Relaxed point defects in ScPdPt6 (P4/mmm)

Each is one defect in a periodic cell, named by the atoms that it adds and removes. Nearby atoms may have rearranged, and its site needn't be the most stable one. Unless it was free, the lattice is the bulk crystal's, which may come from another functional.

One interstitial H atom (HPd4Pt24Sc4), relaxed in r2SCAN with the lattice free:
33
Lattice="7.8952 -0.0006 -0.0043 -3.9429 -3.9429 -8.0037 15.7804 15.7804 15.9987" pbc="T T T"
H -1.051 -1.062 -5.022
Pt 1.963 -0.025 -2.019
Pt 5.901 -0.027 -2.026
Pt 3.928 1.943 -2.025
Pt 7.881 1.952 -2.023
Pt 1.958 1.947 -0.03
Pt 5.917 1.943 -0.044
Pt 3.993 1.904 1.922
Pt 9.809 3.982 1.918
Pt 7.875 1.945 1.96
Pt 5.915 3.925 1.955
Pd 7.869 3.923 3.971
Pd 3.963 3.952 4.003
Pt 5.906 5.896 3.967
Pt 9.847 5.902 3.971
Pd 7.858 7.848 3.967
Pd 11.829 7.858 3.967
Pt 9.839 7.848 5.985
Pt 13.791 7.86 5.974
Pt 11.822 9.833 5.973
Pt 15.753 9.828 5.981
Sc 7.874 7.864 7.969
Sc 11.811 7.863 7.956
Pt 9.845 9.835 7.963
Pt 13.791 9.849 7.955
Pt 15.773 9.847 9.954
Pt 11.812 9.85 9.955
Pt 13.793 11.807 9.959
Pt 17.756 11.801 9.951
Pt 13.729 13.719 12.032
Pt 17.751 13.779 11.97
Sc 19.711 15.743 15.955
Sc 15.766 15.755 15.962

One interstitial B atom (BPd8Pt48Sc8), relaxed in r2SCAN with the lattice free:
65
Lattice="-7.9009 -7.9009 0 7.9009 0 -8.0103 15.8019 -15.8019 -16.0205" pbc="T T T"
Pt 15.699 -21.728 -22.03
Pt 17.78 -19.647 -22.03
Pt 19.769 -17.764 -22.045
Pt 21.717 -15.816 -22.045
Pt 13.813 -21.728 -20.02
Pd 15.792 -19.74 -20.019
Pt 17.78 -17.761 -20.02
Pd 19.752 -15.799 -20.035
Pt 11.858 -21.728 -18.032
Pt 13.826 -19.749 -18.028
Pt 11.857 -17.78 -18.028
Pt 15.801 -17.774 -18.028
Pt 13.832 -15.805 -18.028
Pt 17.78 -15.806 -18.032
Pt 15.8 -13.827 -18.032
Pt 17.78 -11.847 -18.032
Pt 9.879 -21.728 -16.096
Sc 11.875 -19.731 -16.052
Sc 15.783 -15.823 -16.052
Sc 15.783 -11.83 -16.052
Pt 9.879 -17.768 -16.038
Pt 13.829 -17.777 -16.037
Sc 11.856 -15.804 -16.028
Pt 13.819 -13.827 -16.038
Pt 7.889 -17.764 -14.035
Pt 9.879 -15.8 -14.035
Pt 7.905 -13.827 -14.035
Pt 11.852 -13.827 -14.035
Pt 9.879 -11.853 -14.035
Pt 13.816 -11.838 -14.035
Pt 11.868 -9.89 -14.035
Pt 13.843 -7.915 -14.035
Pt 5.928 -17.777 -12.026
Pd 3.965 -15.814 -12.009
Pd 7.906 -15.799 -12.024
Pt 5.944 -13.827 -12.01
Pt 9.879 -13.827 -12.031
Pd 7.906 -11.854 -12.024
Pd 11.851 -11.854 -12.024
Pd 3.965 -11.839 -12.009
Pt 9.879 -9.892 -12.01
Pd 7.891 -7.913 -12.009
Pt 9.879 -5.926 -11.889
Pt 1.978 -15.817 -9.995
Pt 3.968 -13.827 -9.995
Pt 1.978 -11.837 -9.995
Pt 5.931 -11.848 -10.018
Pt 3.956 -9.874 -10.018
Pt 7.9 -9.879 -10.018
Pt 5.925 -7.904 -10.018
Pt 7.888 -5.926 -9.995
Pt 1.978 -13.827 -8.015
Sc 3.955 -11.849 -8.018
Pt 1.978 -9.886 -8.028
Pt 5.928 -9.876 -8.027
Sc 3.974 -7.922 -8.041
Sc 7.901 -7.903 -8.018
Pt 5.938 -5.926 -8.028
Sc 7.901 -3.948 -8.018
Pt -0.011 -9.89 -6.024
Pt 1.978 -8.007 -6.009
B 1.978 -5.926 -5.963
Pt 4.059 -5.926 -6.009
Pt 5.942 -3.937 -6.024
Pt -1.973 -9.876 -4.016

One interstitial P atom (PPd8Pt48Sc8), relaxed in r2SCAN with the lattice free:
65
Lattice="-7.9295 -7.9295 0 7.9295 0 -8.0436 15.859 -15.8591 -16.0872" pbc="T T T"
Pt 15.842 -21.793 -22.16
Pt 17.857 -19.778 -22.16
Pt 13.849 -21.793 -20.133
Pd 11.906 -19.815 -20.094
Pd 15.868 -19.804 -20.111
Pt 13.892 -17.828 -20.094
Pt 17.857 -17.785 -20.133
Pd 15.879 -15.842 -20.094
Pt 17.857 -13.864 -20.079
Pt 9.927 -19.815 -18.074
Pt 13.862 -19.778 -18.072
Pt 11.943 -17.859 -18.072
Pt 15.842 -17.798 -18.072
Pt 13.922 -15.879 -18.072
Pt 15.879 -13.864 -18.074
Sc 7.942 -19.808 -16.076
Pt 9.927 -17.848 -16.053
Pt 13.912 -13.864 -16.053
Pt 13.892 -9.899 -16.053
Sc 7.913 -15.878 -16.041
Sc 11.942 -15.878 -16.041
Sc 11.942 -11.849 -16.041
Pt 9.927 -13.864 -15.906
Pt 5.96 -19.802 -14.061
Pt 7.936 -17.826 -14.061
Pt 5.965 -15.855 -14.061
Pt 9.927 -15.86 -14.053
Pt 7.931 -13.864 -14.053
Pt 11.924 -13.864 -14.053
Pt 9.927 -11.867 -14.053
Pt 11.918 -9.902 -14.061
Pd 3.987 -15.853 -12.068
Pt 6.006 -13.864 -12.09
Pd 7.949 -11.885 -12.051
Pt 5.963 -9.899 -12.051
Pt 9.927 -9.942 -12.09
Pt 1.998 -16.08 -10.069
Pt 4.214 -13.864 -10.069
Pt 1.998 -11.648 -10.069
Pt 7.711 -5.934 -10.069
P 9.927 -5.934 -10.098
Pt 5.993 -11.848 -10.029
Pt 4.013 -9.869 -10.029
Pt 7.912 -9.929 -10.029
Pt 5.932 -7.949 -10.029
Sc -0.017 -11.849 -7.997
Pt 1.998 -9.879 -8.01
Sc 0.013 -7.919 -8.033
Sc 3.983 -7.919 -8.033
Pt 1.998 -5.934 -8.04
Pt 5.943 -5.934 -8.01
Sc 3.983 -3.949 -8.033
Pt 5.963 -1.969 -8.009
Pt 1.998 -7.949 -6.073
Pt 4.013 -5.934 -6.073
Pt -1.964 -11.873 -6.018
Pt 0.007 -9.902 -6.018
Pt -1.97 -7.925 -6.018
Pt 3.989 -1.967 -6.018
Pt 1.998 -5.934 -4.274
Pd -3.942 -11.874 -4.024
Pd -3.953 -7.912 -4.007
Pd 0.009 -7.923 -4.024
Pt -5.932 -7.912 -1.987
Pt -3.954 -5.934 -1.987

One interstitial He atom (HePd8Pt48Sc8), relaxed in r2SCAN with the lattice free:
65
Lattice="-7.9067 -7.9067 0 7.9067 0 -7.9835 15.8134 -15.8134 -15.9669" pbc="T T T"
Pt 17.6 -19.775 -21.93
Pt 19.76 -17.615 -21.93
Pd 11.854 -19.775 -19.944
Pt 13.829 -17.8 -19.943
Pd 15.807 -15.822 -19.939
Pt 17.785 -13.844 -19.943
Pt 11.854 -17.783 -17.952
Pt 17.768 -11.869 -17.952
Pt 13.835 -15.822 -17.943
Pt 15.807 -13.85 -17.943
Sc 11.854 -19.775 -16.14
Sc 11.854 -15.804 -15.974
Pt 9.882 -13.841 -15.965
Pt 13.826 -13.841 -15.965
Sc 11.854 -11.869 -15.963
Sc 15.789 -11.869 -15.974
Pt 13.826 -9.897 -15.965
Sc 15.807 -7.915 -15.965
Pt 9.885 -17.807 -15.943
Pt 7.876 -17.774 -13.967
Pt 5.948 -15.846 -13.967
Pt 9.852 -15.798 -13.967
Pt 7.925 -13.87 -13.967
Pt 11.854 -13.838 -13.968
Pt 9.885 -11.869 -13.968
Pt 13.823 -11.869 -13.968
Pt 11.854 -9.9 -13.968
Pt 5.925 -13.846 -11.972
Pd 3.947 -11.869 -11.962
Pt 5.925 -9.891 -11.972
Pt 9.879 -9.894 -11.959
Pd 7.9 -7.915 -11.955
Pt 9.876 -5.94 -11.972
Pd 3.947 -15.842 -11.943
Pd 7.92 -11.869 -11.943
Pt 1.966 -15.822 -9.96
Pt 3.947 -13.843 -9.972
Pt 1.973 -11.869 -9.972
Pt 5.921 -11.869 -9.972
Pt 3.947 -9.895 -9.972
Pt 7.9 -9.887 -9.96
Pt 5.929 -7.916 -9.96
Pt 7.901 -5.943 -9.96
Sc 0.012 -11.869 -7.99
Pt 1.975 -9.897 -7.981
Sc 3.947 -7.934 -7.99
Pt 1.979 -5.931 -7.959
Pt 5.916 -5.931 -7.959
Pt 5.916 -1.994 -7.959
Sc 7.9 -0.009 -7.982
He 3.947 -3.962 -6.357
Pt -1.8 -11.869 -5.964
Pt 0.018 -9.867 -5.983
Pt -1.958 -7.891 -5.983
Pt 1.946 -7.94 -5.983
Pt 3.947 -6.122 -5.964
Pt -0.031 -5.963 -5.983
Pd -3.96 -7.896 -3.96
Pt -1.984 -5.937 -3.976
Pd -0.026 -3.962 -3.96
Pt 1.969 -1.984 -3.989
Pt -5.941 -7.916 -1.976
Pt -3.96 -5.955 -1.985
Pt -1.967 -3.962 -1.985
Pt -0.006 -1.981 -1.976

One interstitial Li atom (LiPd8Pt48Sc8), relaxed in r2SCAN with the lattice free:
65
Lattice="-7.8965 -7.9103 0 7.8965 0 -8.019 15.793 -15.8206 -16.0379" pbc="T T T"
Pt 17.783 -19.741 -22.105
Pt 19.76 -17.782 -22.073
Pt 21.723 -15.808 -22.105
Pd 11.87 -23.718 -20.066
Pt 13.82 -21.721 -20.066
Pd 11.889 -19.794 -20.066
Pd 15.78 -19.732 -20.066
Pt 17.783 -17.777 -20.066
Pt 11.863 -21.744 -18.06
Pt 11.848 -17.785 -18.064
Pt 15.805 -17.782 -18.06
Pt 17.783 -15.808 -18.064
Pt 15.805 -13.833 -18.06
Pt 9.886 -19.784 -18.027
Pt 13.843 -15.808 -18.028
Pt 9.886 -21.715 -16.079
Sc 11.87 -19.763 -16.057
Pt 13.834 -17.79 -16.057
Sc 15.79 -15.808 -16.077
Pt 13.834 -13.825 -16.057
Sc 15.798 -11.852 -16.057
Pt 9.886 -17.81 -16.034
Sc 11.878 -15.808 -16.036
Pt 7.909 -17.782 -14.054
Pt 7.909 -13.833 -14.054
Pt 11.863 -13.833 -14.054
Pt 9.886 -11.874 -14.086
Pt 13.834 -11.852 -14.07
Pt 13.843 -7.897 -14.086
Pt 9.886 -15.808 -14.05
Pt 11.848 -9.874 -14.049
Pt 5.952 -17.804 -12.047
Pd 4.14 -15.808 -12.047
Pd 7.902 -15.808 -12.047
Pt 5.952 -13.811 -12.047
Pt 9.886 -13.838 -12.047
Pd 7.883 -11.883 -12.047
Pt 9.886 -10.096 -12.047
Li 9.886 -7.897 -12.047
Pt 3.951 -13.831 -10.045
Pt 5.938 -11.852 -10.024
Pt 1.99 -11.831 -10.008
Pt 3.967 -9.871 -10.041
Pt 7.924 -9.874 -10.045
Pt 5.93 -7.897 -10.009
Pt 7.924 -5.92 -10.045
Pt 1.99 -15.808 -9.842
Pt 1.99 -9.9 -8.06
Sc 3.982 -7.897 -8.058
Pt 1.99 -13.805 -8.015
Sc 3.974 -11.852 -8.038
Pt 5.938 -9.88 -8.038
Sc 7.894 -7.897 -8.017
Pt 5.938 -5.914 -8.038
Sc 7.902 -3.942 -8.038
Pt 1.99 -7.897 -6.234
Pt 5.938 -3.942 -6.051
Pt 0.028 -9.874 -6.03
Pt 0.028 -5.92 -6.03
Pt 3.951 -5.92 -6.03
Pd -3.904 -11.822 -4.028
Pt -1.973 -9.894 -4.028
Pd -0.161 -7.897 -4.028
Pt 1.99 -5.698 -4.028
Pt -1.959 -3.942 -2.005

One interstitial N atom (NPd8Pt48Sc8), relaxed in r2SCAN with the lattice free:
65
Lattice="7.9065 -7.9065 -0.0289 0.0182 7.8952 -7.9961 15.8563 15.7973 -16.0211" pbc="T T T"
Pt 21.799 15.772 -22.046
Pt 19.825 17.751 -22.042
Pt 17.844 19.729 -22.038
Pt 15.844 21.678 -22.041
Pt 21.8 13.799 -20.047
Pd 19.822 15.778 -20.039
Pt 13.928 17.772 -20.004
Pt 17.845 17.754 -20.032
Pd 11.916 19.736 -20.008
Pd 15.87 19.729 -20.021
Pt 19.815 9.868 -18.015
Pt 17.815 11.866 -18.002
Pt 15.851 13.819 -18.031
Pt 19.82 13.8 -18.037
Pt 13.898 15.791 -18.008
Pt 17.844 15.782 -18.029
Pt 17.826 13.797 -16.06
Sc 15.83 15.792 -16.052
Pt 17.824 9.862 -16.033
Pt 21.792 9.858 -16.042
Sc 15.847 11.839 -16.031
Sc 19.814 11.83 -16.037
Pt 13.868 13.818 -16.032
Sc 11.899 15.787 -16.019
Pt 13.897 7.865 -14.057
Pt 12.059 9.945 -14.11
Pt 17.83 7.879 -14.046
Pt 15.853 9.86 -14.042
Pt 9.923 11.845 -14.019
Pt 13.903 11.86 -14.044
Pt 7.948 13.804 -14.021
Pt 11.902 13.811 -14.021
N 10.832 8.941 -13.035
Pd 15.804 3.969 -12.029
Pt 13.884 5.889 -12.032
Pt 17.827 5.911 -12.043
Pd 11.959 7.814 -11.964
Pd 15.851 7.886 -12.039
Pt 9.772 10.001 -11.877
Pt 15.802 1.976 -10.005
Pt 9.907 3.919 -10.012
Pt 13.849 3.94 -10.035
Pt 7.933 5.898 -10.014
Pt 11.877 5.893 -10.012
Pt 5.962 7.878 -10.012
Pt 9.893 7.883 -9.99
Pt 3.98 9.853 -10.004
Pt 13.871 1.965 -8.064
Sc 11.876 3.961 -8.056
Sc 4.005 7.854 -8.051
Pt 9.926 1.933 -8.028
Sc 7.941 3.919 -8.014
Pt 5.964 5.896 -8.021
Pt 9.903 5.906 -8.017
Sc 7.931 7.883 -8.012
Pt 9.809 -0.182 -6.113
Pt 7.909 1.955 -6.023
Pt 5.951 3.93 -6.025
Pt 3.983 5.887 -6.032
Pt 9.878 -2.032 -4.011
Pd 7.914 -0.02 -4.016
Pt 5.937 1.957 -4.018
Pd 3.962 3.933 -4.014
Pt 7.923 -5.943 -2.016
Pt 5.943 -3.968 -2.017

One interstitial Cl atom (ClPd8Pt48Sc8), relaxed in r2SCAN with the lattice free:
65
Lattice="-7.909 -7.9368 0 7.909 0 -8.0742 15.8179 -15.8737 -16.1483" pbc="T T T"
Pt 17.798 -19.805 -22.251
Pt 21.736 -15.874 -22.264
Pt 15.825 -21.803 -22.239
Pt 13.808 -21.788 -20.191
Pd 11.909 -19.881 -20.191
Pd 15.777 -19.803 -20.191
Pt 13.878 -17.896 -20.191
Pt 17.798 -17.846 -20.191
Pt 17.798 -13.901 -20.191
Pt 15.809 -17.856 -18.177
Pt 17.798 -15.874 -18.203
Pt 15.809 -13.891 -18.177
Pt 9.889 -19.88 -18.13
Pt 11.861 -17.881 -18.142
Pt 13.859 -15.874 -18.117
Pt 9.889 -21.802 -16.215
Sc 15.792 -15.874 -16.197
Pt 13.843 -13.881 -16.153
Sc 15.819 -11.905 -16.153
Pt 9.889 -17.882 -16.092
Sc 7.883 -15.874 -16.11
Sc 11.894 -15.874 -16.11
Pt 9.889 -13.866 -16.092
Pt 9.889 -11.943 -14.177
Pt 13.843 -11.905 -14.159
Pt 11.861 -9.944 -14.165
Pt 13.859 -7.937 -14.19
Pt 7.9 -17.856 -14.13
Pt 9.889 -15.874 -14.104
Pt 7.9 -13.891 -14.13
Pt 11.877 -13.891 -14.13
Pd 4.225 -15.874 -12.116
Pd 7.888 -15.874 -12.116
Pt 5.97 -13.851 -12.116
Pd 7.868 -11.945 -12.116
Pt 9.889 -10.213 -12.116
Cl 9.889 -7.937 -12.116
Pt 3.953 -13.866 -10.068
Pt 1.98 -11.868 -10.056
Pt 5.934 -11.905 -10.073
Pt 3.968 -9.919 -10.103
Pt 7.916 -9.944 -10.068
Pt 7.916 -5.929 -10.068
Pt 5.918 -7.937 -10.043
Pt 1.98 -15.874 -9.792
Sc 3.959 -11.905 -8.079
Pt 1.98 -9.945 -8.141
Pt 5.934 -9.929 -8.079
Sc 3.985 -7.937 -8.123
Pt 5.934 -5.945 -8.079
Sc 7.91 -3.968 -8.079
Pt 1.98 -7.937 -6.366
Pt 0.007 -9.944 -6.09
Pt 3.953 -5.929 -6.09
Pt 5.934 -3.968 -6.085
Pt 3.968 -1.982 -6.056
Pd -3.908 -11.866 -4.042
Pt -2.01 -9.959 -4.042
Pd -3.929 -7.937 -4.042
Pd -0.266 -7.937 -4.042
Pt 1.98 -5.661 -4.042
Pt -3.941 -5.955 -2.029
Pt -1.975 -3.968 -1.999
Sc -3.95 -3.968 -0.005
Pt -1.975 -1.992 -0.005

One interstitial C atom (CPd8Pt48Sc8), relaxed in r2SCAN with the lattice free:
65
Lattice="-7.8978 -7.8978 0 7.8978 0 -8.014 15.7955 -15.7955 -16.028" pbc="T T T"
Pt 19.755 -17.761 -22.056
Pt 21.712 -15.804 -22.056
Pt 15.722 -21.719 -22.048
Pt 17.772 -19.669 -22.048
Pt 13.81 -21.719 -20.033
Pd 15.783 -19.73 -20.025
Pt 17.772 -17.756 -20.033
Pd 19.745 -15.794 -20.044
Pt 11.85 -21.719 -18.038
Pt 13.822 -19.743 -18.038
Pt 11.851 -17.771 -18.038
Pt 15.796 -17.769 -18.038
Pt 13.825 -15.797 -18.038
Pt 17.772 -15.797 -18.038
Pt 15.797 -13.821 -18.038
Pt 17.772 -11.845 -18.038
Pt 9.875 -21.719 -16.078
Sc 11.879 -19.715 -16.075
Sc 15.768 -15.825 -16.075
Sc 15.768 -11.817 -16.075
Pt 9.875 -17.763 -16.041
Pt 13.823 -17.77 -16.043
Sc 11.852 -15.798 -16.034
Pt 9.875 -13.821 -16.028
Pt 13.816 -13.821 -16.041
Pt 7.892 -17.761 -14.042
Pt 9.875 -15.794 -14.04
Pt 7.902 -13.821 -14.04
Pt 11.848 -13.821 -14.04
Pt 9.875 -11.848 -14.04
Pt 13.814 -11.838 -14.042
Pt 11.858 -9.882 -14.042
Pt 13.833 -7.906 -14.042
Pt 5.926 -17.77 -12.038
Pd 3.966 -15.81 -12.011
Pd 7.902 -15.794 -12.03
Pt 5.939 -13.821 -12.019
Pt 9.875 -13.821 -12.036
Pd 3.966 -11.832 -12.011
Pd 7.902 -11.848 -12.03
Pd 11.848 -11.848 -12.03
Pt 9.875 -9.886 -12.019
Pd 7.886 -7.912 -12.011
Pt 9.875 -5.923 -11.902
Pt 1.977 -15.807 -9.996
Pt 3.963 -13.821 -9.996
Pt 1.977 -11.835 -9.996
Pt 5.927 -11.845 -10.024
Pt 3.953 -9.871 -10.024
Pt 7.898 -9.873 -10.024
Pt 5.924 -7.899 -10.024
Pt 7.888 -5.923 -9.996
Sc 3.981 -7.928 -8.061
Sc 3.954 -11.844 -8.02
Pt 1.977 -9.879 -8.027
Pt 5.926 -9.872 -8.03
Sc 7.897 -7.901 -8.02
Pt 5.933 -5.923 -8.027
Sc 7.897 -3.946 -8.02
Pt -0.006 -9.882 -6.028
Pt 1.977 -7.973 -6.02
Pt 4.027 -5.923 -6.02
Pt 5.935 -3.94 -6.028
C 1.977 -5.923 -5.923
Pt -1.972 -9.872 -4.024

One interstitial O atom (OPd8Pt48Sc8), relaxed in r2SCAN with the lattice free:
65
Lattice="-7.8667 -7.9241 0 7.8667 0 -8.0223 15.7334 -15.8482 -16.0445" pbc="T T T"
Pt 15.713 -21.8 -22.096
Pt 17.702 -19.823 -22.098
Pt 21.636 -15.861 -22.086
Pd 15.711 -19.823 -20.113
Pt 17.702 -17.822 -20.113
Pd 11.821 -19.823 -20.027
Pt 17.702 -13.916 -20.023
Pt 15.74 -17.839 -18.085
Pt 13.769 -15.861 -18.064
Pt 17.702 -15.799 -18.07
Pt 9.836 -19.823 -18.036
Pt 11.824 -17.852 -18.047
Pt 15.714 -13.871 -18.047
Pt 9.836 -21.776 -16.054
Pt 9.836 -17.871 -16.054
Sc 11.823 -15.89 -16.063
Sc 15.715 -15.832 -16.063
Pt 9.836 -14.09 -16.134
Pt 13.748 -13.88 -16.065
Sc 11.846 -11.899 -16.071
Sc 15.716 -11.899 -16.057
Pt 7.846 -17.847 -14.074
Pt 7.886 -13.89 -14.063
Pt 11.785 -13.89 -14.063
Pt 13.74 -11.899 -14.061
Pt 11.785 -9.908 -14.063
Pt 13.769 -7.937 -14.063
Pt 9.836 -15.903 -14.046
Pt 9.836 -11.899 -13.808
Pt 5.9 -17.835 -12.053
Pd 7.863 -15.86 -12.052
Pt 5.905 -13.888 -12.053
Pd 11.808 -7.939 -12.052
Pd 7.85 -11.899 -12.005
Pt 9.836 -9.882 -12
Pt 9.836 -3.975 -10.239
Pt 3.932 -13.884 -10.063
Pt 3.932 -9.915 -10.063
Pt 7.873 -5.96 -10.063
Pt 5.884 -11.899 -10.044
Pt 7.847 -9.927 -10.025
Pt 9.836 -7.999 -10.048
Pt 5.902 -7.937 -10.042
Pt 1.969 -9.709 -8.112
Pt 5.881 -9.918 -8.043
Sc 7.848 -7.966 -8.041
Sc 3.956 -7.908 -8.041
Pt 5.924 -5.956 -8.043
Sc 3.955 -3.975 -8.035
Sc 7.826 -3.975 -8.049
O 1.969 -11.899 -7.832
Pt 3.958 -5.952 -6.052
Pt 3.958 -1.999 -6.052
Pt -1.935 -11.899 -6.039
Pt 0.019 -9.908 -6.041
Pt 1.969 -7.895 -6.024
Pt 1.969 -5.976 -4.068
Pd 3.961 -3.975 -4.068
Pt -1.962 -9.911 -4.031
Pd -0.003 -7.939 -4.03
Pt -1.966 -5.964 -4.031
Pd 3.942 -0.012 -4.03
Pt -3.909 -5.947 -2.002
Pt -1.946 -3.975 -2.022
Pt -1.943 -1.994 -0.021
